Relaxed structures: P6/mmm MgB2(0001) on I-42m Cu2HgSiTe4(103)

8 cells of MgB2(0001) on 1 of Cu2HgSiTe4(103), with [11-20] along [010]; the film is strained by +2.7% and −0.2% in the plane and −0.2% along its normal. The learned potential PET-MAD placed the film on the substrate, for up to three pairs of terminations. DFT then relaxed up to 6 Å on each side of the interface, with the rest of the substrate held and the rest of the film rigid, and the same atoms of each slab alone.

The interface (64 B, 14 Cu, 7 Hg, 32 Mg, 7 Si and 28 Te atoms), relaxed in r2SCAN+rVV10:
152
Lattice="6.1213 0 0 -3.0606 10.9123 0 0 0 50.4" pbc="T T F"
Te 1.306 1.284 7.239
Te -1.535 8.102 8.054
Si -2.622 10.261 8.375
Te 4.919 4.153 8.875
Hg 3.11 2.075 9.28
Cu 3.493 6.19 9.267
Te 1.556 10.506 9.882
Cu -0.131 8.555 10.168
Te 1.352 6.487 10.516
Si 0.013 4.392 11.064
Te 1.434 2.368 11.618
Cu -0.013 0.267 11.867
Te -1.427 9.257 12.276
Hg 3.061 6.984 12.713
Te 4.719 4.725 13.161
Cu 3.061 2.815 13.54
Te 4.463 0.69 13.78
Si 0 9.559 14.367
Te 1.402 7.516 14.954
Cu 0 5.391 15.194
Te 1.659 3.481 15.573
Hg 0 1.222 16.021
Te -1.402 9.876 16.469
Cu 3.061 7.966 16.848
Te 4.463 5.84 17.088
Si 3.061 3.797 17.675
Te 4.463 1.754 18.262
Cu 0 10.541 18.502
Te 1.659 8.631 18.88
Hg 0 6.373 19.329
Te 1.659 4.114 19.777
Cu 0 2.204 20.156
Te 1.402 0.079 20.396
Si 3.061 8.948 20.983
Te -1.658 6.905 21.569
Cu 3.061 4.779 21.809
Te 4.719 2.87 22.188
Hg 3.061 0.611 22.636
Te 1.658 9.264 23.084
Cu 0 7.355 23.463
Te 1.402 5.229 23.703
Si 0 3.186 24.29
Te 1.531 1.268 24.957
Cu 3.201 10.062 24.983
Te -1.442 8.03 25.408
Hg 3.264 5.608 25.742
Te 4.898 3.543 26.509
Te 1.371 10.418 26.762
Cu 3.039 1.772 27.079
Si 0.089 8.317 27.405
Te 1.653 6.444 27.982
Te 1.23 2.291 29.001
Te -1.489 9.379 29.116
Hg 4.512 0.83 29.199
Cu 1.078 4.885 29.916
Cu 2.74 7.709 29.924
B 1.183 1.317 31.145
B 1.177 8.607 31.244
B -0.355 9.53 31.158
B 2.718 0.44 31.258
B 5.754 0.418 31.255
B 1.195 3.193 31.255
B 4.243 3.182 31.289
B -0.41 4.107 31.285
B 2.737 4.097 31.283
B -0.364 5.864 31.269
B 2.727 5.871 31.327
B -1.891 6.771 31.3
B 1.169 6.797 31.281
B -1.918 8.562 31.307
B 2.645 9.509 31.325
B 4.227 1.36 31.351
Mg -0.351 2.268 32.949
Mg 2.697 2.271 32.959
Mg 1.163 4.993 33.022
Mg 4.235 4.996 33.003
Mg -0.354 7.689 32.964
Mg 2.673 7.685 33.032
Mg -1.898 10.399 32.962
Mg 1.174 10.421 32.98
B 2.687 0.41 34.687
B 5.756 0.406 34.707
B 1.172 1.36 34.696
B 4.235 1.371 34.722
B 1.157 3.139 34.722
B 4.227 3.123 34.727
B 2.694 4.094 34.745
B -1.888 6.809 34.75
B -1.899 8.593 34.728
B 1.152 8.589 34.743
B -0.361 9.535 34.704
B 2.704 9.544 34.738
B -0.355 4.086 34.756
B -0.372 5.862 34.758
B 2.686 5.857 34.769
B 1.164 6.811 34.76
Mg -0.365 2.248 36.494
Mg 2.696 2.248 36.494
Mg 1.165 4.976 36.494
Mg 4.226 4.976 36.494
Mg -0.365 7.704 36.494
Mg 2.696 7.704 36.494
Mg -1.895 10.432 36.494
Mg 1.165 10.432 36.494
B 2.696 0.431 38.237
B 5.756 0.431 38.237
B 1.166 1.338 38.237
B 4.226 1.338 38.237
B 1.165 3.159 38.237
B 4.226 3.159 38.237
B -0.365 4.066 38.237
B 2.696 4.066 38.237
B -0.365 5.887 38.237
B 2.696 5.887 38.237
B -1.895 6.794 38.237
B 1.166 6.794 38.237
B -1.895 8.615 38.237
B 1.165 8.615 38.237
B -0.365 9.522 38.237
B 2.696 9.522 38.237
Mg -0.366 2.251 39.922
Mg 2.695 2.251 39.922
Mg 1.165 4.979 39.922
Mg 4.225 4.979 39.922
Mg -0.366 7.707 39.922
Mg 2.695 7.707 39.922
Mg -1.896 10.435 39.922
Mg 1.165 10.435 39.922
B 2.696 0.432 41.659
B 5.757 0.432 41.659
B 1.164 1.339 41.661
B 4.225 1.339 41.661
B 1.166 3.16 41.659
B 4.226 3.16 41.659
B -0.366 4.067 41.661
B 2.695 4.067 41.661
B -0.364 5.888 41.659
B 2.696 5.888 41.659
B -1.896 6.795 41.661
B 1.164 6.795 41.661
B -1.895 8.616 41.659
B 1.166 8.616 41.659
B -0.366 9.523 41.661
B 2.695 9.523 41.661
Mg -0.366 2.25 43.285
Mg 2.695 2.25 43.285
Mg 1.165 4.978 43.285
Mg 4.225 4.978 43.285
Mg -0.366 7.706 43.285
Mg 2.695 7.706 43.285
Mg -1.896 10.434 43.285
Mg 1.165 10.434 43.285

The slab of I-42m Cu2HgSiTe4(103) alone (14 Cu, 7 Hg, 7 Si and 28 Te atoms), relaxed in r2SCAN+rVV10:
56
Lattice="6.1213 0 0 -3.0606 10.9123 0 0 0 35.84" pbc="T T F"
Te 1.306 1.284 6.665
Te -1.535 8.102 7.481
Si -2.622 10.261 7.802
Te 4.919 4.153 8.302
Hg 3.11 2.075 8.707
Cu 3.493 6.19 8.693
Te 1.556 10.506 9.308
Cu -0.131 8.555 9.594
Te 1.352 6.487 9.942
Si 0.013 4.392 10.491
Te 1.434 2.368 11.044
Cu -0.013 0.267 11.293
Te -1.427 9.257 11.703
Hg 3.061 6.984 12.139
Te 4.719 4.725 12.588
Cu 3.061 2.815 12.966
Te 4.463 0.69 13.207
Si 0 9.559 13.793
Te 1.402 7.516 14.38
Cu 0 5.391 14.62
Te 1.659 3.481 14.999
Hg 0 1.222 15.447
Te -1.402 9.876 15.895
Cu 3.061 7.966 16.274
Te 4.463 5.84 16.514
Si 3.061 3.797 17.101
Te 4.463 1.754 17.688
Cu 0 10.541 17.928
Te 1.659 8.631 18.307
Hg 0 6.373 18.755
Te 1.659 4.114 19.203
Cu 0 2.204 19.582
Te 1.402 0.079 19.822
Si 3.061 8.948 20.409
Te -1.658 6.905 20.995
Cu 3.061 4.779 21.236
Te 4.719 2.87 21.614
Hg 3.061 0.611 22.063
Te 1.658 9.264 22.511
Cu 0 7.355 22.89
Te 1.402 5.229 23.13
Si 0 3.186 23.716
Te 1.414 1.15 24.296
Cu 3.049 9.953 24.547
Te -1.404 8.042 24.921
Hg 3.063 5.792 25.404
Te 4.643 3.431 25.779
Cu 2.84 1.622 26.378
Te 1.362 10.42 26.414
Si 0.044 8.307 27.021
Cu 0.508 3.595 27.262
Te 1.221 6.092 27.588
Hg 0.442 0.115 28.091
Cu 3.183 7.232 28.406
Te 1.975 2.264 28.69
Te -1.197 8.714 29.175

The strained slab of P6/mmm MgB2(0001) alone (64 B and 32 Mg atoms), relaxed in r2SCAN+rVV10:
96
Lattice="6.1213 0 0 -3.0606 10.9123 0 0 0 25.6" pbc="T T F"
B 4.223 0.74 6.659
B 4.215 3.801 6.658
B 2.64 0.402 6.843
B 5.801 0.404 6.847
B -0.324 4.14 6.843
B 2.636 4.138 6.847
B 1.159 1.369 6.888
B 1.157 3.173 6.888
B -0.402 5.904 6.913
B 2.709 5.904 6.916
B 1.158 6.853 6.922
B -1.903 8.601 6.922
B -0.342 9.55 6.913
B 2.668 9.55 6.916
B -1.899 6.89 6.959
B 1.155 8.563 6.959
Mg -0.406 2.268 8.479
Mg 2.723 2.273 8.479
Mg 1.156 4.994 8.574
Mg -0.372 7.727 8.615
Mg 2.688 7.727 8.614
Mg -1.9 10.459 8.574
Mg 4.217 5.055 8.698
Mg 1.16 10.399 8.699
B 1.163 1.388 10.338
B 4.225 1.392 10.324
B 4.213 3.149 10.324
B 1.153 3.153 10.338
B 2.675 0.427 10.358
B 5.753 0.428 10.359
B -0.358 4.114 10.358
B 2.685 4.113 10.359
B -0.369 5.886 10.383
B 2.675 5.884 10.378
B -1.897 6.848 10.39
B 1.162 6.841 10.39
B -1.906 8.612 10.39
B 1.153 8.605 10.39
B -0.376 9.568 10.383
B 2.702 9.569 10.378
Mg -0.372 2.27 12.126
Mg 2.689 2.27 12.126
Mg 1.158 4.998 12.126
Mg 4.219 4.998 12.126
Mg -0.372 7.726 12.126
Mg 2.689 7.726 12.126
Mg -1.902 10.454 12.126
Mg 1.158 10.454 12.126
B 2.689 0.454 13.868
B 5.749 0.454 13.868
B 1.158 1.36 13.868
B 4.219 1.36 13.868
B 1.158 3.182 13.868
B 4.219 3.182 13.868
B -0.372 4.088 13.868
B 2.689 4.088 13.868
B -0.372 5.91 13.868
B 2.689 5.91 13.868
B -1.902 6.816 13.868
B 1.158 6.816 13.868
B -1.902 8.638 13.868
B 1.158 8.638 13.868
B -0.372 9.544 13.868
B 2.689 9.544 13.868
Mg -0.373 2.273 15.553
Mg 2.688 2.273 15.553
Mg 1.157 5.001 15.553
Mg 4.218 5.001 15.553
Mg -0.373 7.729 15.553
Mg 2.688 7.729 15.553
Mg -1.903 10.457 15.553
Mg 1.157 10.457 15.553
B 2.689 0.455 17.29
B 5.75 0.455 17.29
B 1.157 1.361 17.292
B 4.218 1.361 17.292
B 1.159 3.183 17.29
B 4.219 3.183 17.29
B -0.373 4.09 17.292
B 2.688 4.09 17.292
B -0.372 5.911 17.29
B 2.689 5.911 17.29
B -1.903 6.818 17.292
B 1.157 6.818 17.292
B -1.902 8.639 17.29
B 1.159 8.639 17.29
B -0.373 9.546 17.292
B 2.688 9.546 17.292
Mg -0.373 2.272 18.917
Mg 2.688 2.272 18.917
Mg 1.157 5.001 18.917
Mg 4.218 5.001 18.917
Mg -0.373 7.729 18.917
Mg 2.688 7.729 18.917
Mg -1.903 10.457 18.917
Mg 1.157 10.457 18.917

The interface (64 B, 14 Cu, 7 Hg, 32 Mg, 7 Si and 28 Te atoms), relaxed in r2SCAN+rVV10:
152
Lattice="6.1213 0 0 -3.0606 10.9123 0 0 0 50.4" pbc="T T F"
Te 1.863 9.787 7.559
Te 2.043 5.284 8.034
Cu 3.159 0.348 8.331
Hg 0.484 7.435 8.648
Te 1.195 1.51 9.154
Cu 0.477 4.053 9.456
Si 3.102 10.211 9.701
Te -1.694 8.099 10.291
Cu 2.829 5.99 10.366
Te 4.631 4.17 10.977
Hg 3.065 1.802 11.31
Te 1.664 10.469 11.805
Cu -0.017 8.563 12.175
Te 1.398 6.445 12.452
Si 0 4.408 13.018
Te 1.402 2.365 13.605
Cu 0 0.24 13.845
Te -1.402 9.243 14.224
Hg 3.061 6.984 14.672
Te 4.719 4.725 15.12
Cu 3.061 2.815 15.499
Te 4.463 0.69 15.74
Si 0 9.559 16.326
Te 1.402 7.516 16.913
Cu 0 5.391 17.153
Te 1.659 3.481 17.532
Hg 0 1.222 17.98
Te -1.402 9.876 18.428
Cu 3.061 7.966 18.807
Te 4.463 5.84 19.047
Si 3.061 3.797 19.634
Te 4.463 1.754 20.221
Cu 0 10.541 20.461
Te 1.659 8.631 20.84
Hg 0 6.373 21.288
Te 1.659 4.114 21.736
Cu 0 2.204 22.115
Te 1.402 0.079 22.355
Si 3.061 8.948 22.942
Te -1.658 6.905 23.528
Cu 3.061 4.779 23.769
Te 4.719 2.87 24.147
Hg 2.985 0.739 24.603
Te 1.53 9.31 24.944
Cu 0.044 7.271 25.398
Te 1.478 5.197 25.705
Si -0.004 3.244 26.298
Cu 3.098 10.13 26.729
Te 1.48 1.253 26.961
Te -1.573 8.127 27.189
Te 4.608 3.278 28.433
Te 1.5 10.503 28.794
Hg 3.759 6.02 28.853
Te 0.922 6.097 28.859
Si -0.171 8.626 29.234
Cu 2.187 1.257 29.547
B -0.823 3.081 30.772
B 3.723 0.35 30.925
B 0.697 2.081 30.919
B 3.707 2.123 30.939
B 0.733 7.57 30.909
B -0.872 10.305 30.949
B 2.262 10.26 30.91
B 0.716 0.339 30.97
B 2.232 3.061 30.982
B 2.227 4.822 31.043
B -0.867 4.862 31.013
B 0.691 5.726 31.037
B 3.739 7.543 31.038
B -0.897 8.496 31.017
B 2.256 8.479 30.987
B 3.772 5.772 31.124
Mg 5.282 1.207 32.612
Mg 2.194 1.231 32.702
Mg 0.688 3.905 32.658
Mg 3.754 3.905 32.672
Mg -0.826 6.688 32.698
Mg 2.228 6.658 32.703
Mg -2.358 9.413 32.682
Mg 0.679 9.419 32.669
B 0.685 0.318 34.42
B 3.76 0.321 34.406
B 0.682 2.099 34.414
B 3.75 2.095 34.407
B -0.835 3.045 34.389
B 2.221 3.05 34.432
B -0.839 4.824 34.4
B 2.216 4.818 34.411
B 0.692 5.781 34.419
B 3.757 5.785 34.435
B 0.686 7.546 34.417
B 3.75 7.542 34.433
B -0.836 8.508 34.425
B 2.221 8.505 34.394
B -0.848 10.275 34.419
B 2.213 10.29 34.397
Mg 2.221 1.212 36.177
Mg 5.282 1.212 36.177
Mg 0.691 3.94 36.177
Mg 3.751 3.94 36.177
Mg -0.84 6.668 36.177
Mg 2.221 6.668 36.177
Mg -2.37 9.396 36.177
Mg 0.691 9.396 36.177
B 0.691 0.301 37.919
B 3.752 0.301 37.919
B 0.691 2.123 37.92
B 3.752 2.123 37.92
B -0.84 3.03 37.919
B 2.221 3.03 37.919
B -0.839 4.851 37.92
B 2.221 4.851 37.92
B 0.691 5.758 37.919
B 3.752 5.758 37.919
B 0.691 7.579 37.92
B 3.752 7.579 37.92
B -0.84 8.486 37.919
B 2.221 8.486 37.919
B -0.84 10.307 37.92
B 2.221 10.307 37.92
Mg 2.22 1.214 39.605
Mg 5.281 1.214 39.605
Mg 0.69 3.942 39.605
Mg 3.751 3.942 39.605
Mg -0.84 6.671 39.605
Mg 2.22 6.671 39.605
Mg -2.371 9.399 39.605
Mg 0.69 9.399 39.605
B 0.69 0.303 41.344
B 3.75 0.303 41.344
B 0.691 2.124 41.342
B 3.752 2.124 41.342
B -0.841 3.031 41.344
B 2.22 3.031 41.344
B -0.839 4.852 41.342
B 2.222 4.852 41.342
B 0.69 5.759 41.344
B 3.75 5.759 41.344
B 0.691 7.58 41.342
B 3.752 7.58 41.342
B -0.841 8.487 41.344
B 2.22 8.487 41.344
B -0.839 10.308 41.342
B 2.222 10.308 41.342
Mg 2.22 1.214 42.968
Mg 5.281 1.214 42.968
Mg 0.69 3.942 42.968
Mg 3.751 3.942 42.968
Mg -0.84 6.67 42.968
Mg 2.22 6.67 42.968
Mg -2.371 9.398 42.968
Mg 0.69 9.398 42.968

The slab of I-42m Cu2HgSiTe4(103) alone (14 Cu, 7 Hg, 7 Si and 28 Te atoms), relaxed in r2SCAN+rVV10:
56
Lattice="6.1213 0 0 -3.0606 10.9123 0 0 0 35.84" pbc="T T F"
Te 1.863 9.787 6.66
Te 2.043 5.284 7.135
Cu 3.159 0.348 7.433
Hg 0.484 7.435 7.749
Te 1.195 1.51 8.255
Cu 0.477 4.053 8.557
Si 3.102 10.211 8.802
Te -1.694 8.099 9.393
Cu 2.829 5.99 9.467
Te 4.631 4.17 10.078
Hg 3.065 1.802 10.412
Te 1.664 10.469 10.907
Cu -0.017 8.563 11.276
Te 1.398 6.445 11.553
Si 0 4.408 12.12
Te 1.402 2.365 12.706
Cu 0 0.24 12.947
Te -1.402 9.243 13.325
Hg 3.061 6.984 13.774
Te 4.719 4.725 14.222
Cu 3.061 2.815 14.601
Te 4.463 0.69 14.841
Si 0 9.559 15.427
Te 1.402 7.516 16.014
Cu 0 5.391 16.254
Te 1.659 3.481 16.633
Hg 0 1.222 17.081
Te -1.402 9.876 17.529
Cu 3.061 7.966 17.908
Te 4.463 5.84 18.148
Si 3.061 3.797 18.735
Te 4.463 1.754 19.322
Cu 0 10.541 19.562
Te 1.659 8.631 19.941
Hg 0 6.373 20.389
Te 1.659 4.114 20.837
Cu 0 2.204 21.216
Te 1.402 0.079 21.456
Si 3.061 8.948 22.043
Te -1.658 6.905 22.63
Cu 3.061 4.779 22.87
Te 4.719 2.87 23.249
Hg 3.051 0.633 23.698
Te 1.628 9.265 24.135
Cu -0.011 7.329 24.53
Te 1.431 5.232 24.786
Si -0.001 3.207 25.356
Te 1.358 1.113 25.915
Cu 2.947 9.957 26.228
Te -1.495 8.011 26.512
Hg 3.103 5.55 27.1
Cu 3.488 1.41 27.157
Te 4.884 3.458 27.54
Si 0.448 8.229 28.027
Te 1.522 10.402 28.33
Te 1.343 6.33 29.192

The interface (64 B, 14 Cu, 7 Hg, 32 Mg, 7 Si and 28 Te atoms), relaxed in r2SCAN+rVV10:
152
Lattice="6.1213 0 0 -3.0606 10.9123 0 0 0 50.4" pbc="T T F"
Te 1.863 9.787 7.19
Te 2.043 5.284 7.664
Cu 3.159 0.348 7.962
Hg 0.484 7.435 8.279
Te 1.195 1.51 8.785
Cu 0.477 4.053 9.087
Si 3.102 10.211 9.332
Te -1.694 8.099 9.922
Cu 2.829 5.99 9.996
Te 4.631 4.17 10.608
Hg 3.065 1.802 10.941
Te 1.664 10.469 11.436
Cu -0.017 8.563 11.806
Te 1.398 6.445 12.082
Si 0 4.408 12.649
Te 1.402 2.365 13.236
Cu 0 0.24 13.476
Te -1.402 9.243 13.855
Hg 3.061 6.984 14.303
Te 4.719 4.725 14.751
Cu 3.061 2.815 15.13
Te 4.463 0.69 15.37
Si 0 9.559 15.957
Te 1.402 7.516 16.544
Cu 0 5.391 16.784
Te 1.659 3.481 17.163
Hg 0 1.222 17.611
Te -1.402 9.876 18.059
Cu 3.061 7.966 18.438
Te 4.463 5.84 18.678
Si 3.061 3.797 19.265
Te 4.463 1.754 19.851
Cu 0 10.541 20.092
Te 1.659 8.631 20.47
Hg 0 6.373 20.919
Te 1.659 4.114 21.367
Cu 0 2.204 21.745
Te 1.402 0.079 21.986
Si 3.061 8.948 22.572
Te -1.658 6.905 23.159
Cu 3.061 4.779 23.399
Te 4.719 2.87 23.778
Hg 2.823 0.809 24.406
Te 1.495 9.366 24.577
Cu 0.018 7.337 25.081
Te 1.562 5.271 25.357
Si -0.121 3.451 25.893
Cu 2.836 9.991 26.635
Te 1.093 1.267 26.701
Hg 4.247 5.01 26.839
Te -1.687 7.97 26.935
Te 1.177 10.315 28.756
Te 1.174 6.3 29.106
Si -0.453 8.337 29.105
Cu 1.96 0.998 29.195
Te 3.381 3.411 29.236
Mg -2.991 10.806 31.168
Mg 1.552 2.484 31.331
Mg 2.999 5.25 31.348
Mg -0.07 10.757 31.344
Mg -0.028 5.267 31.402
Mg -1.55 8.036 31.448
Mg 1.492 8.008 31.366
Mg 4.592 2.534 31.464
B -1.563 6.176 32.942
B 3.026 8.935 32.93
B 1.527 9.846 32.95
B 1.506 0.721 33.041
B 4.576 0.712 32.951
B 0.005 1.634 32.991
B 3.05 1.643 33.022
B -0.008 3.448 32.982
B 3.034 3.451 33.03
B 1.53 4.37 33.001
B 4.577 4.372 32.99
B 1.503 6.184 33.011
B -0.001 7.1 32.989
B 3.037 7.098 32.961
B -0.017 8.927 32.983
B -1.543 9.853 32.988
Mg -1.548 8.011 34.743
Mg 1.51 8.007 34.747
Mg 3.041 10.731 34.747
Mg 1.515 2.548 34.762
Mg 4.578 2.542 34.759
Mg -0.017 5.281 34.756
Mg 3.042 5.278 34.757
Mg -0.015 10.733 34.753
B 1.513 0.731 36.474
B 4.574 0.731 36.474
B -0.017 1.637 36.474
B 3.043 1.637 36.474
B -0.017 3.459 36.474
B 3.043 3.459 36.474
B 1.513 4.365 36.474
B 4.574 4.365 36.474
B -1.548 6.187 36.474
B 1.513 6.187 36.474
B -0.017 7.094 36.474
B 3.043 7.094 36.474
B -0.017 8.915 36.474
B 3.043 8.915 36.474
B -1.548 9.822 36.474
B 1.513 9.822 36.474
Mg 1.513 2.547 38.217
Mg 4.574 2.547 38.217
Mg -0.017 5.276 38.217
Mg 3.043 5.276 38.217
Mg -1.548 8.004 38.217
Mg 1.513 8.004 38.217
Mg -0.017 10.732 38.217
Mg 3.043 10.732 38.217
B 1.514 0.731 39.923
B 4.575 0.731 39.923
B -0.017 1.636 39.919
B 3.044 1.636 39.919
B -0.016 3.459 39.923
B 3.045 3.459 39.923
B 1.513 4.364 39.919
B 4.574 4.364 39.919
B -1.546 6.187 39.923
B 1.514 6.187 39.923
B -0.017 7.092 39.919
B 3.044 7.092 39.919
B -0.016 8.915 39.923
B 3.045 8.915 39.923
B -1.547 9.82 39.919
B 1.513 9.82 39.919
Mg 1.511 2.554 41.66
Mg 4.571 2.554 41.66
Mg -0.02 5.282 41.66
Mg 3.041 5.282 41.66
Mg -1.55 8.01 41.66
Mg 1.511 8.01 41.66
Mg -0.02 10.738 41.66
Mg 3.041 10.738 41.66
B 1.512 0.729 43.33
B 4.573 0.729 43.33
B -0.015 1.659 43.332
B 3.045 1.659 43.332
B -0.018 3.457 43.33
B 3.042 3.457 43.33
B 1.515 4.388 43.332
B 4.575 4.388 43.332
B -1.548 6.185 43.33
B 1.512 6.185 43.33
B -0.015 7.115 43.332
B 3.045 7.115 43.332
B -0.018 8.913 43.33
B 3.042 8.913 43.33
B -1.546 9.844 43.332
B 1.515 9.844 43.332

The strained slab of P6/mmm MgB2(0001) alone (64 B and 32 Mg atoms), relaxed in r2SCAN+rVV10:
96
Lattice="6.1213 0 0 -3.0606 10.9123 0 0 0 25.6" pbc="T T F"
Mg 1.475 2.529 6.757
Mg 4.536 2.529 6.757
Mg -0.055 5.257 6.757
Mg 3.006 5.257 6.757
Mg -1.585 7.985 6.757
Mg 1.475 7.985 6.757
Mg -0.055 10.713 6.757
Mg 3.006 10.713 6.757
B 1.465 0.702 8.413
B 4.525 0.702 8.413
B -0.044 1.629 8.413
B 3.017 1.629 8.413
B -0.066 3.43 8.413
B 2.995 3.43 8.413
B 1.486 4.357 8.413
B 4.547 4.357 8.413
B -1.596 6.158 8.413
B 1.465 6.158 8.413
B -0.044 7.085 8.413
B 3.017 7.085 8.413
B -0.065 8.886 8.413
B 2.995 8.886 8.413
B -1.574 9.813 8.413
B 1.486 9.813 8.413
Mg 1.475 2.529 10.174
Mg 4.536 2.529 10.174
Mg -0.055 5.258 10.174
Mg 3.006 5.258 10.174
Mg -1.585 7.985 10.174
Mg 1.475 7.986 10.174
Mg -0.055 10.714 10.174
Mg 3.006 10.714 10.174
B 1.475 0.712 11.898
B 4.536 0.712 11.898
B -0.055 1.619 11.897
B 3.006 1.619 11.897
B -0.055 3.44 11.898
B 3.006 3.44 11.898
B 1.475 4.347 11.897
B 4.536 4.347 11.897
B -1.585 6.168 11.898
B 1.475 6.168 11.898
B -0.055 7.075 11.897
B 3.006 7.075 11.897
B -0.055 8.896 11.898
B 3.006 8.896 11.898
B -1.585 9.803 11.897
B 1.475 9.803 11.897
Mg 1.475 2.529 13.64
Mg 4.536 2.529 13.64
Mg -0.055 5.257 13.64
Mg 3.006 5.257 13.64
Mg -1.585 7.985 13.64
Mg 1.475 7.985 13.64
Mg -0.055 10.713 13.64
Mg 3.006 10.713 13.64
B 1.477 0.712 15.347
B 4.537 0.712 15.347
B -0.055 1.618 15.342
B 3.006 1.618 15.342
B -0.054 3.44 15.347
B 3.007 3.44 15.347
B 1.476 4.346 15.342
B 4.536 4.346 15.342
B -1.584 6.168 15.347
B 1.477 6.168 15.347
B -0.055 7.074 15.342
B 3.006 7.074 15.342
B -0.054 8.896 15.347
B 3.007 8.896 15.347
B -1.585 9.802 15.342
B 1.476 9.802 15.342
Mg 1.473 2.535 17.083
Mg 4.534 2.535 17.083
Mg -0.057 5.263 17.083
Mg 3.003 5.263 17.083
Mg -1.588 7.992 17.083
Mg 1.473 7.992 17.083
Mg -0.057 10.72 17.083
Mg 3.003 10.72 17.083
B 1.474 0.71 18.753
B 4.535 0.71 18.753
B -0.053 1.641 18.755
B 3.007 1.641 18.755
B -0.056 3.438 18.753
B 3.005 3.438 18.753
B 1.477 4.369 18.755
B 4.538 4.369 18.755
B -1.586 6.166 18.753
B 1.475 6.166 18.753
B -0.053 7.097 18.755
B 3.007 7.097 18.755
B -0.056 8.895 18.753
B 3.005 8.895 18.753
B -1.583 9.825 18.755
B 1.477 9.825 18.755
